Relaxed structures: Pbcn MgTe2O5(001) on P42/nmc ZrO2(001)

1 cell of MgTe2O5(001) on 6 of ZrO2(001), with [100] along [100]; the film is strained by +1.9% and −0.4% in the plane and −0.6% along its normal. The learned potential PET-MAD placed the film on the substrate, for up to three pairs of terminations. DFT then relaxed up to 6 Å on each side of the interface, with the rest of the substrate held and the rest of the film rigid, and the same atoms of each slab alone.

The strained slab of Pbcn MgTe2O5(001) alone (14 Mg, 70 O and 28 Te atoms), relaxed in r2SCAN+rVV10:
112
Lattice="7.1917 0 0 0 10.7875 0 0 0 33.6" pbc="T T F"
Te 1.473 1.192 6.576
Te 0.155 6.586 6.578
O 7.127 0.313 7.014
O 1.694 5.707 7.014
O 1.343 2.797 7.524
O 0.286 8.192 7.526
O 2.755 0.379 7.736
O 6.066 5.772 7.739
Mg 2.699 4.393 8.134
Mg 6.121 9.787 8.135
O 4.087 2.946 8.381
O 4.734 8.339 8.382
O 5.127 0.418 9.159
O 3.693 5.812 9.159
Te 3.588 1.441 9.325
Te 5.231 6.835 9.326
Te 7.126 3.417 9.425
Te 1.694 8.81 9.427
O 1.535 4.312 9.781
O 0.093 9.707 9.781
O 0.302 1.906 10.473
O 1.325 7.299 10.475
Mg 6.189 0.318 10.912
O 6.163 4.398 10.851
Mg 2.631 5.711 10.912
O 2.657 9.791 10.854
O 4.762 1.907 11.322
O 4.057 7.3 11.322
O 3.69 4.401 12.093
O 5.132 9.794 12.092
Te 5.247 3.42 12.329
Te 3.574 8.814 12.329
Te 1.651 1.395 12.401
Te 7.167 6.784 12.403
O 0.12 0.371 12.649
O 1.507 5.762 12.648
O 1.232 2.946 13.394
O 0.396 8.334 13.397
O 2.614 0.386 13.838
Mg 2.61 4.494 13.843
O 6.205 5.775 13.843
Mg 6.21 9.888 13.843
O 3.99 2.942 14.29
O 4.836 8.337 14.292
O 5.105 0.369 15.037
O 3.711 5.766 15.034
Te 3.573 1.39 15.28
Te 5.246 6.782 15.281
Te 7.168 3.42 15.357
Te 1.651 8.808 15.359
O 1.51 4.439 15.602
O 0.121 9.834 15.601
O 0.388 1.868 16.35
O 1.234 7.256 16.35
Mg 6.208 0.315 16.796
O 6.209 4.428 16.796
Mg 2.612 5.707 16.796
O 2.608 9.818 16.799
O 4.831 1.868 17.242
O 3.984 7.264 17.239
O 3.713 4.439 17.989
O 5.11 9.831 17.989
Te 5.247 3.42 18.234
Te 3.574 8.814 18.234
Te 1.651 1.395 18.306
Te 7.167 6.784 18.308
O 0.12 0.371 18.554
O 1.507 5.762 18.553
O 1.232 2.946 19.298
O 0.396 8.334 19.302
O 2.614 0.386 19.743
Mg 2.61 4.494 19.747
O 6.205 5.775 19.748
Mg 6.21 9.888 19.747
O 3.99 2.942 20.194
O 4.836 8.337 20.197
O 5.105 0.369 20.942
O 3.711 5.766 20.939
Te 3.573 1.39 21.185
Te 5.246 6.782 21.186
Te 7.168 3.42 21.262
Te 1.651 8.808 21.264
O 1.51 4.439 21.507
O 0.121 9.834 21.506
O 0.464 1.911 22.288
O 1.157 7.299 22.287
Mg 6.229 0.325 22.683
O 6.229 4.404 22.72
Mg 2.587 5.719 22.683
O 2.586 9.793 22.727
O 4.918 1.898 23.099
O 3.897 7.293 23.099
O 3.672 4.315 23.809
O 5.149 9.706 23.81
Te 5.278 3.411 24.165
Te 3.543 8.805 24.167
Te 1.639 1.447 24.272
Te 7.179 6.839 24.279
O 0.092 0.421 24.437
O 1.533 5.812 24.437
O 1.128 2.953 25.227
O 0.502 8.344 25.232
Mg 2.514 4.395 25.457
Mg 6.306 9.787 25.457
O 2.464 0.366 25.864
O 6.361 5.758 25.874
O 3.9 2.768 26
O 4.927 8.162 26.002
O 5.286 0.254 26.627
O 3.536 5.649 26.627
Te 3.756 1.191 27.018
Te 5.064 6.586 27.022
